Relaxed structures: Mo0.75W0.25S2 on PtTeSe

In the stack, the two sheets are strained by up to about 3% to share a cell.

The stack (Mo21Pt19S56Se19Te19W7), relaxed in r2SCAN+rVV10:
141
Lattice="16.7529 0 0 8.3764 14.5084 0 0 0 23.2226" pbc="T T F"
Te 12.344 0.509 7.003
Te 5.731 1.273 7.006
Te 15.871 2.036 7.006
Te 9.259 2.801 7.005
Te 2.644 3.563 7.004
Te 12.785 4.327 7.005
Te 6.173 5.09 7.005
Te 16.312 5.855 7.006
Te 9.698 6.618 7.006
Te 19.839 7.382 7.003
Te 13.226 8.145 7.005
Te 6.613 8.908 7.006
Te 16.753 9.673 7.006
Te 10.14 10.436 7.003
Te 20.279 11.2 7.006
Te 13.667 11.962 7.005
Te 23.807 12.727 7.006
Te 17.193 13.49 7.005
Te 10.581 14.254 7.005
Pt 0 0 8.42
Pt 10.14 0.763 8.416
Pt 3.526 1.527 8.419
Pt 13.666 2.29 8.418
Pt 7.054 3.055 8.419
Pt 17.194 3.818 8.419
Pt 10.58 4.582 8.419
Pt 3.968 5.346 8.415
Pt 14.107 6.109 8.418
Pt 7.495 6.872 8.42
Pt 17.635 7.636 8.418
Pt 11.022 8.4 8.417
Pt 21.161 9.163 8.417
Pt 14.549 9.927 8.419
Pt 7.936 10.69 8.418
Pt 18.075 11.454 8.42
Pt 11.462 12.218 8.416
Pt 21.602 12.982 8.418
Pt 14.99 13.745 8.418
Se 14.55 0.255 9.724
Se 7.941 1.013 9.718
Se 1.32 1.784 9.725
Se 11.46 2.544 9.725
Se 4.852 3.315 9.719
Se 14.986 4.066 9.718
Se 8.379 4.836 9.727
Se 18.519 5.598 9.725
Se 11.9 6.37 9.718
Se 5.285 7.123 9.723
Se 15.437 7.891 9.719
Se 8.817 8.651 9.723
Se 18.955 9.42 9.724
Se 12.344 10.183 9.726
Se 22.485 10.946 9.713
Se 15.869 11.705 9.724
Se 9.263 12.47 9.723
Se 19.397 13.241 9.724
Se 12.779 13.999 9.719
S 2.109 0.515 13.101
S 10.479 0.517 13.098
S 7.488 1.554 13.113
S 15.866 1.553 13.099
S 4.493 2.583 13.109
S 12.878 2.59 13.101
S 9.884 3.623 13.099
S 18.261 3.624 13.101
S 6.888 4.663 13.102
S 15.268 4.666 13.113
S 3.9 5.696 13.097
S 12.28 5.691 13.112
S 9.284 6.733 13.098
S 17.661 6.739 13.101
S 6.298 7.77 13.104
S 14.664 7.769 13.109
S 11.677 8.806 13.102
S 20.057 8.803 13.105
S 8.685 9.848 13.102
S 17.063 9.839 13.098
S 14.069 10.877 13.101
S 22.448 10.88 13.118
S 11.083 11.914 13.099
S 19.457 11.912 13.103
S 8.082 12.952 13.105
S 16.467 12.958 13.103
S 13.478 13.987 13.11
S 21.847 13.983 13.102
Mo 0.307 0.175 14.663
W 8.687 0.171 14.665
Mo 5.693 1.201 14.67
Mo 14.077 1.207 14.663
W 2.702 2.242 14.665
Mo 11.077 2.247 14.663
Mo 8.093 3.282 14.666
Mo 16.463 3.274 14.665
Mo 5.092 4.319 14.664
W 13.474 4.314 14.668
Mo 10.479 5.346 14.664
Mo 18.863 5.353 14.663
W 7.491 6.388 14.662
Mo 15.863 6.394 14.668
Mo 4.498 7.418 14.664
Mo 12.878 7.424 14.668
Mo 9.878 8.465 14.662
W 18.26 8.461 14.662
Mo 6.898 9.498 14.669
Mo 15.266 9.492 14.664
W 12.276 10.532 14.663
Mo 20.649 10.536 14.668
Mo 9.283 11.566 14.664
Mo 17.666 11.57 14.663
Mo 14.668 12.609 14.666
W 23.045 12.607 14.667
Mo 11.685 13.643 14.665
Mo 20.051 13.636 14.663
S 2.107 0.517 16.224
S 10.48 0.515 16.223
S 7.491 1.55 16.227
S 15.866 1.551 16.225
S 4.495 2.587 16.226
S 12.875 2.589 16.224
S 9.884 3.624 16.226
S 18.261 3.623 16.225
S 6.892 4.664 16.225
S 15.266 4.661 16.227
S 3.9 5.697 16.225
S 12.278 5.695 16.226
S 9.283 6.733 16.223
S 17.663 6.737 16.224
S 6.296 7.766 16.225
S 14.67 7.77 16.227
S 11.677 8.808 16.224
S 20.051 8.805 16.225
S 8.687 9.842 16.226
S 17.064 9.84 16.223
S 14.069 10.878 16.225
S 22.449 10.881 16.228
S 11.082 11.914 16.224
S 19.455 11.915 16.227
S 8.086 12.951 16.225
S 16.466 12.954 16.224
S 13.474 13.987 16.227
S 21.85 13.987 16.224
